Relaxed structures: amorphous SiO2/HfO2 with an oxide layer of 75% Lu and 25% Ce

Each slab has the added oxide between SiO2 below and HfO2 above. Learned potentials melted, quenched and relaxed it. DFT then relaxed only its middle, for up to 12 steps.

A slab (Ce2Hf24Lu6O109Si24), relaxed in r2SCAN:
165
Lattice="10.5 0 0 0 10.5 0 0 0 29" pbc="T T F"
O 2.688 8.373 5.182
O 5.634 8.903 5.222
O 8.114 7.74 5.279
O 8.917 5.226 5.514
O 0.233 7.231 5.503
O 9.83 2.774 5.727
O 7.098 3.295 5.931
O 2.514 5.866 5.852
Si 9.237 6.753 5.942
Si 4.132 8.754 5.884
O 1.936 1.716 6.002
Si 1.753 7.309 6.029
Si 7.04 8.724 6.026
O 4.581 2.198 6.192
Si 8.638 3.799 6.228
O 4.945 4.82 6.173
O 7.721 10.191 6.245
O 3.812 10.216 6.492
O 10.269 0.332 6.598
Si 0.407 1.832 6.554
Si 5.612 3.394 6.596
Si 3.354 1.25 6.703
Si 3.883 5.871 6.747
O 4.424 7.41 6.772
Si 8.854 0.055 7.358
O 6.888 8.104 7.548
O 9.16 6.843 7.565
O 1.863 7.658 7.649
O 8.757 3.938 7.854
O 0.353 2.418 8.092
O 8.46 1.379 8.208
O 5.71 3.415 8.2
O 3.043 1.366 8.272
O 3.432 5.638 8.302
Si 8.254 7.881 8.419
O 9.001 9.326 8.402
Si 9.342 2.672 8.686
Si 2.546 6.866 8.927
Si 5.757 2.65 9.642
O 6.24 1.082 9.669
Si 2.829 2.162 9.692
O 3.339 8 9.728
O 1.966 3.531 9.756
O 1.576 6.122 10.009
O 8.088 7.517 9.954
O 5.603 9.046 10.032
O 4.278 2.618 10.238
O 9.318 3.051 10.232
Si 4.671 7.879 10.627
O 6.743 3.421 10.656
Si 6.202 10.371 10.727
O 2.18 1.133 10.764
Si 1.841 4.732 10.835
O 5.177 6.421 10.922
O 7.677 9.91 11.238
Si 8.202 3.463 11.337
Si 8.34 8.403 11.309
O 9.876 8.463 11.715
O 3.127 4.778 11.846
O 5.208 0.236 11.989
O 0.684 4.496 11.962
O 8.349 4.937 11.964
O 4.232 8.318 12.219
Si 1.856 1.077 12.348
O 7.454 7.539 12.392
O 0.249 0.843 12.531
O 8.381 2.302 12.467
Lu 4.387 6.102 12.886
Si 4.22 9.81 12.922
O 2.62 10.212 12.897
Si 7.894 6.095 13.003
O 2.324 2.319 13.245
Si 9.499 1.507 13.322
Lu 0.537 7.881 13.296
O 2.138 6.537 13.617
Ce 1.781 4.352 13.798
O 6.531 5.55 13.771
O 9.279 6.491 13.826
O 8.761 0.273 14.111
O 10.12 2.578 14.408
O 4.836 9.769 14.385
O 4.072 4.689 14.635
O 6.05 2.366 14.671
Lu 6.485 0.373 15.033
Hf 5.862 4.136 15.265
O 0.219 8.649 15.325
O 0.331 4.933 15.81
Lu 9.469 6.766 15.931
O 8.067 8.772 15.909
O 7.912 4.824 15.98
Hf 9.441 10.157 15.971
Hf 9.428 3.421 16.1
O 8.329 1.59 16.217
O 6.064 0.092 17.21
O 0.514 0.061 17.424
O 5.826 3.622 17.372
O 0.373 2.987 17.544
O 0.481 6.934 17.57
O 3.016 3.23 17.735
Lu 1.762 5.079 17.744
O 5.879 6.731 17.708
O 3.144 6.823 17.663
Ce 1.897 8.602 17.679
O 3.15 0.018 17.753
O 8.452 6.754 17.838
Lu 7.112 8.574 17.916
O 8.523 10.331 17.918
Hf 7.251 1.571 18.038
O 8.379 3.403 18.01
Hf 1.861 1.599 18.158
Hf 7.104 5.155 18.167
Hf 4.431 3.426 19.225
Hf 4.464 6.849 19.234
O 5.62 1.671 19.306
Hf 4.494 10.4 19.279
Hf 9.818 3.328 19.416
O 0.369 5.047 19.359
Hf 9.797 6.877 19.355
O 0.454 8.654 19.407
O 5.559 8.728 19.357
Hf 9.829 10.319 19.413
O 5.652 5.041 19.578
O 0.474 1.563 19.652
O 3.137 5.098 19.691
O 3.115 8.612 19.685
O 3.117 1.627 19.792
O 8.385 1.563 19.778
O 8.381 5.146 19.825
O 8.432 8.563 19.791
O 4.274 3.36 21.432
O 9.526 3.352 21.434
O 4.281 6.852 21.432
O 9.529 6.855 21.431
O 4.279 10.35 21.434
O 9.529 10.352 21.433
O 1.75 3.353 21.629
O 7 3.354 21.628
O 1.756 6.855 21.623
O 7.005 6.855 21.631
O 1.753 10.354 21.629
O 7.003 10.352 21.625
Hf 2.866 1.604 21.918
Hf 8.117 1.604 21.918
Hf 2.868 5.104 21.916
Hf 8.117 5.104 21.917
Hf 2.872 8.605 21.917
Hf 8.121 8.604 21.919
Hf 0.28 3.352 23.017
Hf 5.529 3.354 23.015
Hf 0.287 6.853 23.013
Hf 5.534 6.853 23.017
Hf 0.284 10.351 23.017
Hf 5.537 10.352 23.016
O 1.429 1.602 23.445
O 4.24 1.609 23.386
O 6.68 1.602 23.441
O 9.489 1.604 23.39
O 1.43 5.104 23.439
O 4.237 5.107 23.392
O 6.679 5.102 23.442
O 9.489 5.106 23.388
O 1.436 8.602 23.44
O 4.245 8.603 23.392
O 6.686 8.605 23.443
O 9.495 8.605 23.391

A slab (Ce2Hf24Lu6O109Si24), relaxed in r2SCAN:
165
Lattice="10.5 0 0 0 10.5 0 0 0 29" pbc="T T F"
O 8.064 9.692 5.151
O 6.904 7.275 5.392
O 8.141 2.042 5.592
O 1.685 6.778 5.662
O 9.667 7.594 5.667
O 1.143 9.414 5.656
O 4.306 6.373 5.789
Si 8.178 8.204 5.856
O 1.596 1.596 5.97
O 2.412 4.269 6.03
Si 8.206 0.493 6.146
Si 0.683 7.931 6.19
O 10.346 3.455 6.345
Si 2.838 5.842 6.316
Si 5.647 7.048 6.445
Si 0.858 0.258 6.538
Si 1.409 3.101 6.603
O 9.749 0.4 6.66
Si 8.802 3.103 6.669
O 8.108 4.556 6.844
O 6.993 0.261 7.241
O 5.395 8.51 7.174
O 7.948 8.412 7.477
O 6.148 6.028 7.593
O 0.767 7.976 7.82
O 2.857 6.079 7.91
Si 6.639 9.309 7.909
O 8.52 2.298 8.066
O 1.36 10.481 8.061
O 1.627 2.932 8.19
Si 7.375 5.182 8.161
Si 0.899 9.18 8.911
O 6.852 3.969 9.095
O 8.401 6 9.121
Si 7.592 2.542 9.386
Si 2.849 5.753 9.529
O 9.921 9.363 9.53
O 6.607 9.453 9.491
O 3.724 2.313 9.556
O 6.296 1.614 9.673
Si 2.223 2.906 9.666
O 2.063 4.451 10.025
O 4.377 5.391 9.976
O 1.956 9.236 10.126
Si 4.874 1.54 10.387
O 4.981 7.746 10.358
O 4.437 10.425 10.407
O 2.12 6.81 10.518
O 8.55 2.355 10.673
Si 8.29 6.283 10.715
Si 5.564 9.221 10.711
O 1.478 2.144 10.905
Si 5.198 6.292 11.023
O 8.297 7.854 10.998
Si 9.399 9.024 11.026
O 6.779 5.781 11.211
Si 1.773 8.148 11.355
O 9.43 5.576 11.572
O 8.622 10.303 11.575
O 0.224 8.449 11.809
Si 8.673 1.363 12.003
O 4.717 1.865 11.956
Lu 3.02 0.37 12.244
O 5.922 9.241 12.248
Si 0.874 2.514 12.449
O 2.832 8.626 12.446
O 10.181 1.456 12.584
O 4.736 6.2 12.557
O 0.328 3.948 12.87
O 7.572 1.786 13.046
Si 10.052 5.38 13.111
O 2.116 2.048 13.366
Lu 6.46 5.093 13.572
O 0.673 6.386 13.631
Lu 4.78 8.09 13.699
O 4.127 10.444 13.895
Lu 5.748 1.584 13.988
O 8.675 5.416 14.043
O 5.623 3.559 14.627
O 6.264 6.778 14.747
O 8.43 8.927 14.942
O 3.331 8.264 15.29
Lu 1.802 6.654 15.452
Ce 2.496 3.277 15.577
O 3.492 5.056 15.687
Lu 8.213 6.967 15.66
Hf 3.454 10.227 15.813
O 10.05 0.544 15.933
O 0.847 4.644 15.906
O 0.265 8.308 15.937
Si 9.585 9.515 15.89
O 5.196 0.816 15.959
O 2.134 1.136 16.127
O 4.117 2.866 17.416
Ce 5.308 4.718 17.361
O 9.458 6.354 17.519
O 6.877 6.683 17.518
O 9.082 9.235 17.46
O 9.561 3.011 17.625
Hf 0.339 1.29 17.678
O 6.745 2.844 17.68
O 1.551 6.503 17.716
O 4.266 6.635 17.675
O 4.069 9.733 17.663
O 1.553 2.993 17.752
O 1.272 9.851 17.927
O 6.597 9.904 17.878
Hf 5.551 1.209 17.951
Hf 0.241 4.662 17.958
Hf 0.213 8.066 18.154
Hf 5.455 8.194 18.209
O 9.333 0.981 19.051
Hf 2.939 2.912 19.249
Hf 8.15 2.927 19.161
O 4.049 4.658 19.238
Hf 8.115 6.335 19.237
Hf 8.121 9.862 19.24
Hf 2.942 6.423 19.263
Hf 2.787 9.94 19.299
O 4.082 1.166 19.369
O 9.326 4.683 19.471
O 6.82 4.696 19.599
O 9.309 8.068 19.61
O 1.561 1.224 19.654
O 6.862 1.184 19.695
O 1.541 4.703 19.659
O 1.558 8.116 19.735
O 6.772 8.085 19.734
O 4.059 8.2 19.652
O 2.7 2.912 21.36
O 7.956 2.909 21.368
O 2.704 6.408 21.359
O 7.955 6.402 21.364
O 2.7 9.906 21.359
O 7.949 9.912 21.366
O 0.176 2.913 21.564
O 5.425 2.908 21.553
O 0.177 6.412 21.556
O 5.428 6.408 21.561
O 0.17 9.909 21.551
O 5.424 9.911 21.561
Hf 1.286 1.159 21.84
Hf 1.291 4.663 21.845
Hf 6.542 4.658 21.847
Hf 1.29 8.162 21.841
Hf 6.538 8.16 21.848
Hf 6.54 1.161 21.851
Hf 3.952 2.908 22.944
Hf 3.952 6.407 22.947
Hf 9.206 6.409 22.949
Hf 3.949 9.908 22.946
Hf 9.204 9.908 22.948
Hf 9.204 2.909 22.954
O 2.653 1.159 23.312
O 7.906 1.163 23.327
O 2.655 4.664 23.322
O 7.907 4.658 23.326
O 2.657 8.161 23.316
O 7.909 8.158 23.318
O 5.095 1.163 23.372
O 10.348 1.154 23.367
O 5.097 4.654 23.367
O 10.35 4.664 23.372
O 5.098 8.158 23.372
O 10.351 8.161 23.369

A slab (Ce2Hf24Lu6O109Si24), relaxed in r2SCAN:
165
Lattice="10.5 0 0 0 10.5 0 0 0 29" pbc="T T F"
O 3.106 8.949 5.075
O 0.48 10.253 5.104
O 5.95 8.423 5.226
O 4.925 0.256 5.556
O 8.492 9.428 5.663
O 8.967 1.576 5.804
Si 4.584 9.181 5.753
Si 1.683 9.349 5.798
O 7.892 6.78 5.901
Si 9.61 0.079 5.983
Si 7.364 8.308 6.071
O 0.907 7.991 6.192
O 6.48 2.259 6.319
O 8.209 4.13 6.495
O 10.202 5.732 6.614
Si 8.014 2.541 6.727
Si 5.309 1.259 6.76
Si 8.597 5.654 6.845
O 3.987 2.076 7.128
O 2.145 10.183 7.11
Si 0.682 6.831 7.27
O 4.511 8.769 7.347
O 10.131 0.107 7.54
O 2.105 6.207 7.642
O 7.072 8.589 7.654
O 5.833 0.377 8.023
Si 1.116 0.447 8.103
O 1.533 2.036 8.088
O 8.243 2.182 8.299
Si 3.064 2.583 8.326
Si 5.747 9.278 8.292
O 3.358 4.165 8.394
O 8.265 6.064 8.395
O 0.012 7.313 8.675
Si 2.675 5.5 8.961
O 3.798 6.628 9.478
Si 9.271 6.662 9.505
O 1.16 10.332 9.58
O 3.587 1.931 9.726
Si 7.807 2.021 9.845
O 5.355 8.862 9.78
O 6.318 2.505 10.227
O 1.817 5.248 10.302
Si 4.21 7.875 10.422
O 8.901 3.003 10.497
O 9.672 5.466 10.508
O 8.724 7.792 10.523
O 8.094 0.607 10.636
O 2.891 8.758 10.82
Si 1.642 9.782 11.005
Si 9.064 4.281 11.399
O 4.161 4.553 11.429
Ce 4.607 2.463 11.485
Si 2.578 4.733 11.645
O 0.375 8.967 11.721
O 2.202 3.176 11.799
O 4.941 7.379 11.769
Si 9.42 8.161 11.938
O 1.94 0.504 12.008
O 7.687 4.747 12.108
Si 8.161 0.448 12.28
O 10.149 3.769 12.503
O 8.505 9.352 12.63
O 9.56 1.047 12.941
Hf 0.894 2.061 12.919
O 2.159 5.801 12.853
O 6.843 1.023 12.993
O 9.776 7.176 13.14
Si 5.415 7.643 13.297
Si 7.012 5.104 13.557
O 6.715 6.693 13.595
O 5.55 4.397 13.711
O 5.587 9.139 13.76
O 4.257 2.121 13.888
Si 2.643 6.751 14.115
Lu 0.014 9.618 14.057
O 4.199 7.021 14.198
O 1.463 3.41 14.311
O 1.687 8.096 14.349
Ce 10.411 5.01 14.361
O 1.072 0.844 14.574
Lu 5.566 0.467 14.693
O 8.025 4.563 14.698
Si 4.92 3.329 14.767
O 2.268 6.021 15.521
O 6.181 2.724 15.589
Lu 2.249 2.058 15.905
O 9.978 3.365 15.905
O 3.851 3.801 15.891
O 7.275 0.489 16.049
Hf 8.142 2.615 16.028
O 10.187 6.282 15.991
O 3.741 0.389 16.175
Hf 1.153 7.649 16.35
O 10.406 9.309 16.255
O 1.61 3.509 17.582
Lu 3.216 5.034 17.559
O 2.302 8.702 17.608
O 8.154 3.718 17.669
Lu 10.253 4.796 17.703
O 8.804 1.345 17.795
O 1.577 0.92 17.883
O 5.01 6.262 17.908
Hf 6.888 0.085 17.984
O 1.455 6.316 17.952
O 5.226 1.325 18.051
O 8.691 6.341 18.093
Hf 3.555 10.339 18.096
Hf 10.241 10.361 18.1
O 5.425 9.193 18.199
Lu 6.873 5.352 18.252
O 8.358 9.313 18.509
Hf 1.599 2.452 19.344
O 3.482 3.642 19.272
O 0.138 8.85 19.31
Hf 8.576 2.549 19.507
O 10.305 3.575 19.507
Hf 1.775 7.636 19.523
Hf 4.943 7.617 19.472
Hf 8.886 7.626 19.535
Hf 5.053 2.519 19.594
O 6.716 3.725 19.677
O 3.401 8.921 19.776
O 3.34 1.139 19.889
O 7.026 1.077 19.9
O 10.348 1.074 19.893
O 6.869 6.772 19.925
O 3.369 6.356 19.959
O 10.466 6.451 20.061
O 1.637 2.304 21.61
O 5.138 2.303 21.614
O 8.639 2.304 21.613
O 1.64 7.556 21.619
O 5.139 7.551 21.617
O 8.642 7.556 21.616
O 1.642 5.028 21.809
O 5.141 5.025 21.81
O 8.642 5.028 21.814
O 1.642 10.276 21.812
O 5.142 10.275 21.808
O 8.64 10.276 21.81
Hf 3.393 0.889 22.094
Hf 6.892 0.891 22.097
Hf 10.39 0.891 22.095
Hf 3.392 6.142 22.099
Hf 6.891 6.14 22.098
Hf 10.391 6.143 22.101
Hf 1.641 3.553 23.196
Hf 5.14 3.553 23.2
Hf 8.641 3.553 23.2
Hf 1.64 8.805 23.204
Hf 5.141 8.804 23.2
Hf 8.64 8.805 23.201
O 3.39 2.257 23.564
O 6.892 2.257 23.571
O 10.39 2.258 23.567
O 3.391 4.699 23.624
O 6.89 4.699 23.625
O 10.394 4.698 23.623
O 3.392 7.508 23.572
O 6.891 7.508 23.57
O 10.39 7.509 23.575
O 6.889 9.949 23.625
O 3.392 9.95 23.624
O 10.39 9.952 23.623

A slab (Ce2Hf24Lu6O109Si24), relaxed in r2SCAN:
165
Lattice="10.5 0 0 0 10.5 0 0 0 29" pbc="T T F"
O 5.563 3.87 5.112
O 8.309 4.967 5.126
O 2.836 3.386 5.346
O 0.028 6.51 5.386
O 0.514 9.245 5.502
O 0.252 3.848 5.61
O 1.137 1.319 5.804
Si 7.028 4.199 5.814
Si 9.777 5.136 5.848
O 6.629 0.207 6.007
O 9.182 0.542 6.026
O 7.637 2.713 6.022
Si 4.324 3.213 5.988
O 4.456 1.588 6.117
Si 1.472 2.885 6.083
Si 0.607 7.782 6.216
O 4.326 9.26 6.166
Si 0.201 0.11 6.337
Si 7.81 1.194 6.522
O 2.194 7.564 6.534
Si 5.103 0.162 6.558
O 6.644 5.121 7.109
Si 3.623 8.075 7.105
O 4.559 6.758 7.318
O 4.365 4.037 7.411
O 9.522 5.233 7.435
O 10.154 7.907 7.539
O 1.792 2.909 7.674
Si 5.218 5.362 7.877
O 0.399 10.289 7.958
O 7.838 1.337 8.124
O 5.194 0.178 8.166
O 3.38 8.829 8.53
Si 10.381 8.952 8.771
Si 9.379 4.784 9.001
Si 1.422 2.993 9.22
O 8.237 3.612 9.162
Si 4.373 9.933 9.299
Si 7.421 2.214 9.435
O 1.029 7.884 9.405
O 0.447 4.303 9.452
O 5.173 5.634 9.472
O 5.805 2.359 9.821
O 0.48 1.823 9.873
O 2.853 3.101 10.047
O 8.941 5.922 10.026
O 3.659 0.65 10.108
O 9.615 9.35 10.138
O 5.625 9.4 10.149
Si 4.253 2.135 10.539
O 8.281 1.479 10.63
O 2.836 6.326 10.687
Si 1.549 7.357 10.832
Si 4.506 6.089 10.924
Si 9.834 1.764 11.05
O 7.336 7.8 11.447
O 4.772 7.562 11.544
Si 5.976 8.636 11.514
O 1.427 8.828 11.617
Si 10.388 9.423 11.604
O 0.558 6.368 11.695
O 9.822 3.115 11.908
O 5.007 4.993 11.937
O 10.347 0.508 12.017
O 4.279 2.387 12.091
Ce 1.579 4.377 12.131
Ce 8.731 6.445 12.13
O 6.1 9.75 12.698
O 9.639 8.663 12.81
O 2.775 5.074 13.358
Lu 4.682 3.828 13.692
O 8.197 5.194 13.701
Lu 8.701 3.076 13.901
O 0.43 3.792 14.02
O 5.355 7.968 14.267
Si 5.888 9.491 14.294
Lu 10.201 9.898 14.536
O 2.897 2.713 14.572
O 6.543 3.012 14.711
O 4.877 0.112 14.897
O 8.841 1.12 14.886
Si 1.37 2.927 14.984
O 0.838 1.355 15.074
O 5.287 5.46 15.121
O 7.145 9.648 15.325
O 1.633 9.391 15.488
Si 5.468 7 15.554
Lu 3.014 0.682 15.723
Lu 7.205 4.823 16.02
Lu 6.464 1.29 16.12
O 8.814 3.438 16.088
O 9.713 8.623 16.148
O 7.018 7.068 16.163
O 1.004 3.29 16.52
Hf 9.772 1.771 16.621
O 4.352 2.096 16.747
O 4.472 7.612 16.65
Hf 7.978 8.768 17.181
Hf 1.006 8.934 17.332
O 8.496 0.357 17.499
O 0.509 0.327 17.582
O 3.011 10.236 17.761
O 6.006 4.789 17.857
O 6.102 9.771 17.894
O 2.859 4.85 18.034
O 10.104 5.576 17.972
O 6.535 2.146 18.12
Hf 4.335 8.748 18.237
Hf 4.478 3.356 18.272
Hf 0.88 3.976 18.395
O 2.317 7.78 18.509
O 10.004 2.403 18.72
O 7.659 7.324 18.733
O 9.876 8.578 18.711
O 2.317 2.574 18.896
Hf 9.818 0.435 19.346
Hf 6.248 0.729 19.436
Hf 6.333 5.927 19.485
Hf 2.962 6.141 19.528
Hf 9.512 6.586 19.475
O 4.752 7.273 19.498
Hf 2.861 0.852 19.564
O 4.612 1.993 19.739
O 4.574 4.814 20.043
O 1.094 5.251 20.04
O 4.52 10.028 19.981
O 8.124 5.163 20.062
O 1.129 10.342 20.062
O 8.016 10.372 20.059
O 2.824 0.94 21.666
O 6.328 0.938 21.665
O 9.827 0.942 21.666
O 2.833 6.191 21.679
O 6.331 6.19 21.679
O 9.834 6.195 21.685
O 2.828 3.664 21.87
O 6.33 3.663 21.868
O 9.83 3.667 21.874
O 2.832 8.911 21.863
O 6.33 8.909 21.864
O 9.831 8.914 21.871
Hf 1.082 10.029 22.148
Hf 4.581 10.027 22.145
Hf 8.079 10.027 22.149
Hf 1.081 4.782 22.167
Hf 4.58 4.779 22.159
Hf 8.08 4.781 22.165
Hf 2.827 2.189 23.254
Hf 6.328 2.189 23.253
Hf 9.827 2.189 23.255
Hf 2.833 7.444 23.261
Hf 6.331 7.443 23.262
Hf 9.833 7.446 23.268
O 1.075 0.894 23.623
O 4.578 0.896 23.617
O 8.077 0.894 23.622
O 1.088 6.148 23.642
O 4.583 6.147 23.634
O 8.081 6.148 23.64
O 1.078 3.335 23.688
O 4.578 3.337 23.683
O 8.077 3.336 23.687
O 1.085 8.592 23.681
O 4.582 8.592 23.682
O 8.079 8.591 23.683

A slab (Ce2Hf24Lu6O109Si24), relaxed in r2SCAN:
165
Lattice="10.5 0 0 0 10.5 0 0 0 29" pbc="T T F"
O 8.124 0.929 5.141
O 9.106 3.44 5.341
O 7.974 6.078 5.285
O 0.269 1.223 5.413
O 7.489 8.835 5.358
O 5.513 0.102 5.454
Si 9.298 1.867 5.779
Si 7.098 10.354 5.803
O 2.879 0.58 5.953
O 4.642 2.486 6.046
Si 7.268 7.373 6.038
Si 8.251 4.642 6.064
O 5.643 7.14 6.078
O 1.047 9.253 6.218
Si 1.318 0.357 6.333
Si 4.408 0.924 6.338
O 6.774 4.021 6.263
O 4.247 4.987 6.3
O 2.831 7.26 6.397
Si 5.257 3.793 6.732
Si 4.265 6.544 6.72
Si 1.547 7.996 7.124
O 7.22 0.104 7.415
O 9.171 1.807 7.399
O 0.276 7.023 7.406
O 9.016 5.047 7.453
O 8.074 7.434 7.472
O 4.71 0.629 7.928
O 1.049 0.831 7.87
Si 9.333 6.546 8.027
O 5.75 8.758 8.231
O 5.366 3.629 8.345
O 4.401 6.579 8.342
O 2.059 8.61 8.531
Si 6.03 10.327 8.468
Si 10.263 1.562 8.552
O 0.227 3.088 8.874
O 2.837 3.448 8.905
Si 5.129 7.676 9.261
Si 4.327 3.591 9.571
O 9.419 6.397 9.598
Si 1.448 3.561 9.806
O 6.252 0.241 10.003
O 10.173 0.795 10.004
Si 2.5 8.823 10.086
O 6.144 6.852 10.224
O 4.089 8.492 10.194
O 1.1 5.046 10.389
O 2.236 10.411 10.351
O 4.71 2.34 10.488
O 4.396 4.904 10.556
Si 10.06 5.536 10.832
Si 1.053 0.875 10.941
O 1.577 2.414 10.984
Si 5.648 1.23 11.172
O 9.358 4.2 11.325
Si 5.593 5.729 11.281
O 1.863 7.975 11.341
O 9.9 6.739 11.94
O 6.914 1.769 12.024
O 6.605 4.828 12.042
O 4.766 0.52 12.332
O 0.812 0.282 12.419
O 4.967 6.758 12.466
Ce 0.028 8.564 12.698
Lu 8.022 3.548 12.76
O 7.04 8.886 13.024
Hf 2.915 6.938 13.403
Si 5.803 7.935 13.355
O 2.902 4.912 13.522
Lu 3.048 0.22 13.579
O 4.397 8.773 13.636
Lu 6.561 0.551 13.926
O 1.892 8.798 13.868
O 0.897 6.589 13.957
O 8.925 4.949 14.304
O 2.634 2.24 14.382
O 7.938 2.065 14.48
Si 2.304 3.842 14.577
Si 10.362 5.527 14.726
O 0.712 4.127 14.89
O 6.03 7.327 14.862
O 10.005 8.809 14.857
O 4.677 0.667 15.08
O 3.17 7.142 15.365
Ce 8.185 7.883 15.784
Hf 1.322 8.052 15.837
Hf 4.731 8.828 15.781
O 6.652 9.652 15.849
O 10.113 6.516 16.014
Lu 8.506 3.253 16.093
O 2.988 3.979 16.053
O 6.821 4.305 16.071
O 2.851 9.641 16.067
Hf 3.746 2.06 16.374
O 2.152 1.455 17.493
O 1.743 6.666 17.543
O 7.618 6.878 17.465
O 8.862 9.62 17.494
O 4.778 3.373 17.611
O 8.003 1.834 17.696
O 0.999 9.173 17.736
O 4.713 0.88 17.833
O 4.767 8.882 17.779
Hf 6.379 4.833 17.876
O 4.864 6.211 17.92
Lu 3.124 5.02 17.996
Lu 6.835 10.305 18.081
Hf 3.045 10.04 18.209
O 8.33 4.543 18.392
Si 10.099 9.653 18.526
Hf 1.395 2.112 19.404
Hf 4.821 2.225 19.432
Hf 8.253 2.747 19.424
O 10.251 3.08 19.367
O 2.968 3.334 19.417
Hf 8.387 6.862 19.411
Hf 1.349 7.273 19.435
Hf 5.017 7.542 19.441
O 6.769 8.55 19.408
O 10.43 0.418 19.49
O 9.895 8.358 19.482
O 6.336 3.525 19.563
O 3.002 8.562 19.55
O 3.08 0.738 19.887
O 6.552 0.954 19.87
O 2.988 6.043 19.921
O 10.178 5.978 19.902
O 6.556 6.066 19.902
O 1.339 1.909 21.523
O 4.839 1.916 21.519
O 8.339 1.916 21.521
O 1.343 7.158 21.526
O 4.839 7.167 21.524
O 8.338 7.168 21.526
O 1.341 4.633 21.717
O 4.84 4.641 21.72
O 8.343 4.642 21.714
O 1.339 9.883 21.707
O 4.84 9.889 21.721
O 8.339 9.889 21.72
Hf 3.088 0.503 22.001
Hf 6.589 0.506 22.006
Hf 10.09 0.505 22.002
Hf 3.09 5.754 22.009
Hf 6.591 5.758 22.005
Hf 10.093 5.756 22.008
Hf 1.339 3.165 23.108
Hf 4.838 3.168 23.105
Hf 8.34 3.172 23.104
Hf 1.34 8.42 23.106
Hf 4.839 8.418 23.11
Hf 8.339 8.421 23.111
O 3.088 1.873 23.473
O 6.586 1.878 23.476
O 10.088 1.875 23.474
O 3.087 4.315 23.537
O 6.592 4.318 23.529
O 10.09 4.317 23.534
O 3.092 7.125 23.48
O 6.588 7.127 23.479
O 10.09 7.127 23.479
O 3.084 9.568 23.532
O 6.59 9.569 23.538
O 10.093 9.57 23.53
